Relaxed crystal structures

SrZr3CS5 (Cmcm), relaxed in r2SCAN:
{"group": "Cmcm", "cell": {"a": 3.667, "b": 19.124, "c": 14.628}, "sites": [["Sr", "4c", 0, 0.0388, 0.25], ["Zr", "4c", 0, 0.8239, 0.25], ["Zr", "8f", 0, 0.2108, 0.1156], ["C", "4c", 0, 0.2525, 0.25], ["S", "4c", 0, 0.4214, 0.25], ["S", "8f", 0, 0.1974, 0.5756], ["S", "8f", 0, 0.3824, 0.6228]]}

SrZr3CS5 (Pnma), relaxed in r2SCAN:
{"group": "Pnma", "cell": {"a": 8.732, "b": 3.633, "c": 26.267}, "sites": [["Sr", "4c", 0.557, 0.75, 0.2142], ["Zr", "4c", 0.1435, 0.75, 0.0227], ["Zr", "4c", 0.1419, 0.25, 0.1425], ["Zr", "4c", 0.8152, 0.75, 0.0893], ["C", "4c", 0.9816, 0.25, 0.0558], ["S", "4c", 0.2758, 0.25, 0.2255], ["S", "4c", 0.9587, 0.75, 0.1744], ["S", "4c", 0.6464, 0.25, 0.1275], ["S", "4c", 0.3066, 0.75, 0.1049], ["S", "4c", 0.6719, 0.75, 0.0074]]}

SrZr3CS5 (P-1), relaxed in r2SCAN:
{"group": "P-1", "cell": {"a": 6.29, "b": 3.754, "c": 37.241, "alpha": 90.14, "beta": 90.43, "gamma": 89.89}, "sites": [["C", "2i", 0.9446, 0.1084, 0.0109], ["C", "2i", 0.4427, 0.3878, 0.0103], ["Zr", "2i", 0.7705, 0.5036, 0.0392], ["Zr", "2i", 0.2793, 0.9837, 0.0377], ["S", "2i", 0.6131, 0.0067, 0.0817], ["S", "2i", 0.1197, 0.4885, 0.082], ["Sr", "2i", 0.9559, -0.0115, 0.1344], ["S", "2i", 0.2974, -0.0095, 0.19], ["S", "2i", 0.7932, 0.4904, 0.1888], ["Zr", "2i", 0.6342, -0.0083, 0.2299], ["Zr", "2i", 0.1346, 0.4917, 0.23], ["S", "2i", 0.9697, -0.0071, 0.2702], ["S", "2i", 0.4778, 0.4929, 0.2711], ["Sr", "2i", 0.3122, -0.0054, 0.3236], ["S", "2i", 0.6533, -0.0038, 0.378], ["S", "2i", 0.1475, 0.4963, 0.3774], ["Zr", "2i", -0.0139, -0.0026, 0.4193], ["Zr", "2i", 0.491, 0.4974, 0.4193], ["S", "2i", 0.3266, -0.0013, 0.457], ["S", "2i", 0.827, 0.4987, 0.4576]]}

SrZr3CS5 (P2/m), relaxed in r2SCAN:
{"group": "P2/m", "cell": {"a": 6.192, "b": 3.772, "c": 71.424, "beta": 86.87}, "sites": [["C", "2n", 0.1259, 0.5, 0.0002], ["C", "4o", 0.2793, 0.1897, 0.0001], ["C", "2j", 0.5, 0.3219, 0], ["Sr", "2m", 0.9795, 0, 0.0308], ["S", "2m", 0.3077, 0, 0.0579], ["S", "2n", 0.7975, 0.5, 0.0576], ["Zr", "2m", 0.6291, 0, 0.0793], ["Zr", "2n", 0.1292, 0.5, 0.0792], ["S", "2m", 0.9532, 0, 0.1002], ["S", "2n", 0.4581, 0.5, 0.1008], ["Sr", "2m", 0.2764, 0, 0.1288], ["S", "2m", 0.6117, 0, 0.1561], ["S", "2n", 0.1103, 0.5, 0.1571], ["Zr", "2m", 0.92, 0, 0.1779], ["Zr", "2n", 0.4579, 0.5, 0.1786], ["S", "2m", 0.2564, 0, 0.1979], ["S", "2n", 0.7859, 0.5, 0.2001], ["Zr", "2m", 0.5845, 0, 0.2175], ["S", "2m", 0.9015, 0, 0.2401], ["S", "2n", 0.3904, 0.5, 0.2388], ["Zr", "2m", 0.2252, 0, 0.2609], ["Zr", "2n", 0.7182, 0.5, 0.2606], ["S", "2m", 0.5454, 0, 0.282], ["S", "2n", 0.0519, 0.5, 0.2823], ["Sr", "2m", 0.8721, 0, 0.3101], ["S", "2m", 0.1975, 0, 0.3384], ["S", "2n", 0.6904, 0.5, 0.3379], ["Zr", "2m", 0.5197, 0, 0.3595], ["Zr", "2n", 0.0203, 0.5, 0.3595], ["S", "2m", 0.843, 0, 0.3806], ["S", "2n", 0.3492, 0.5, 0.3811], ["Sr", "2m", 0.1668, 0, 0.409], ["S", "2m", 0.524, 0, 0.4347], ["S", "2n", 0.0217, 0.5, 0.4383], ["Zr", "2m", 0.8152, 0, 0.4585], ["Zr", "2n", 0.3839, 0.5, 0.4572], ["S", "2m", 0.1723, 0, 0.4776], ["S", "2n", 0.6766, 0.5, 0.4801], ["Zr", "1g", 0.5, 0, 0.5], ["Zr", "1f", 0, 0.5, 0.5]]}

SrZr3CS5 (Cmc21), relaxed in r2SCAN:
{"group": "Cmc2_1", "cell": {"a": 3.73, "b": 12.552, "c": 18.009}, "sites": [["Sr", "4a", 0, 0.201, 0.256], ["Zr", "4a", 0, 0.647, 0.0344], ["Zr", "4a", 0, 0.9441, 0.109], ["Zr", "4a", 0, 0.0529, 0.8888], ["C", "4a", 0, 0.0517, 0.0147], ["S", "4a", 0, 0.3024, 0.0768], ["S", "4a", 0, 0.5649, 0.1634], ["S", "4a", 0, 0.8762, 0.248], ["S", "4a", 0, 0.6973, 0.9025], ["S", "4a", 0, 0.4223, 0.8611]]}

SrZr3CS5 (C2/m), relaxed in r2SCAN:
{"group": "C2/m", "cell": {"a": 12.503, "b": 3.666, "c": 17.91, "beta": 83.29}, "sites": [["C", "4i", 0.9659, 0, 0.0333], ["Zr", "4i", 0.5978, 0, 0.0389], ["Zr", "4i", 0.8725, 0, 0.1377], ["Zr", "4i", 0.8127, 0, 0.4111], ["Sr", "4i", 0.0895, 0, 0.2897], ["S", "4i", 0.2414, 0, 0.0854], ["S", "4i", 0.5025, 0, 0.1787], ["S", "4i", 0.7719, 0, 0.2751], ["S", "4i", 0.4511, 0, 0.3888], ["S", "4i", 0.1702, 0, 0.4446]]}

SrZr3CS5 (Amm2), relaxed in r2SCAN:
{"group": "Amm2", "cell": {"a": 35.583, "b": 3.669, "c": 12.49}, "sites": [["C", "4c", 0.1559, 0, 0.9714], ["C", "4c", 0.1227, 0, 0.0286], ["Zr", "4c", 0.1587, 0, 0.6041], ["Zr", "4c", 0.1202, 0, 0.3953], ["Zr", "4c", 0.2082, 0, 0.8955], ["Zr", "4c", 0.0701, 0, 0.1033], ["Zr", "4c", 0.3452, 0, 0.8829], ["Zr", "4c", 0.4329, 0, 0.2865], ["Sr", "2a", 0, 0, 0.8501], ["Sr", "4c", 0.2839, 0, 0.1388], ["Sr", "2b", 0.5, 0, 0.0369], ["S", "4c", 0.1818, 0, 0.2553], ["S", "4c", 0.0955, 0, 0.7446], ["S", "4c", 0.2285, 0, 0.5326], ["S", "4c", 0.0507, 0, 0.4656], ["S", "4c", 0.2768, 0, 0.8186], ["S", "2a", 0, 0, 0.1723], ["S", "4c", 0.3333, 0, 0.5169], ["S", "4c", 0.4467, 0, 0.6532], ["S", "4c", 0.3613, 0, 0.2448], ["S", "4c", 0.4168, 0, 0.9241], ["S", "2b", 0.5, 0, 0.3559]]}

SrZr3CS5 (P21/c), relaxed in r2SCAN:
{"group": "P2_1/c", "cell": {"a": 3.81, "b": 24.559, "c": 8.828, "beta": 91.69}, "sites": [["Sr", "4e", 0.0317, 0.216, 0.3863], ["Zr", "4e", 0.0137, 0.0736, 0.6466], ["Zr", "4e", 0.4199, 0.5392, 0.1534], ["Zr", "4e", 0.4724, 0.6356, 0.5015], ["C", "4e", 0.1231, 0.0117, 0.4533], ["S", "4e", 0.0182, 0.1639, 0.8198], ["S", "4e", 0.0445, 0.0956, 0.1668], ["S", "4e", 0.4701, 0.7263, 0.3831], ["S", "4e", 0.4663, 0.6278, 0.9996], ["S", "4e", 0.49, 0.5433, 0.6646]]}

SrZr3CS5 (P-1), relaxed in r2SCAN:
{"group": "P-1", "cell": {"a": 6.667, "b": 3.83, "c": 17.301, "alpha": 89.25, "beta": 80.16, "gamma": 72.26}, "sites": [["C", "2i", 0.0702, 0.0872, 0.0113], ["Zr", "2i", 0.2134, 0.4844, 0.0376], ["Zr", "2i", 0.8008, 0.1102, 0.1213], ["Zr", "2i", 0.6399, 0.1836, 0.4067], ["Sr", "2i", 0.2167, 0.8999, 0.2842], ["S", "2i", 0.5151, 0.7358, 0.0948], ["S", "2i", 0.0112, 0.5162, 0.1775], ["S", "2i", 0.5683, 0.2197, 0.2681], ["S", "2i", 0.9114, 0.543, 0.3848], ["S", "2i", 0.3599, 0.8284, 0.442]]}

SrZr3CS5 (Pbam), relaxed in r2SCAN:
{"group": "Pbam", "cell": {"a": 8.852, "b": 25.319, "c": 3.668}, "sites": [["C", "4g", 0.548, 0.0211, 0], ["Zr", "4g", 0.6909, 0.085, 0], ["Zr", "4h", 0.3675, 0.0366, 0.5], ["Zr", "4h", 0.0452, 0.1325, 0.5], ["Sr", "4g", 0.454, 0.2205, 0], ["S", "4g", 0.8662, 0.1681, 0], ["S", "4g", 0.1989, 0.0849, 0], ["S", "4h", 0.1758, 0.2192, 0.5], ["S", "4h", 0.5214, 0.1293, 0.5], ["S", "4h", 0.8591, 0.045, 0.5]]}
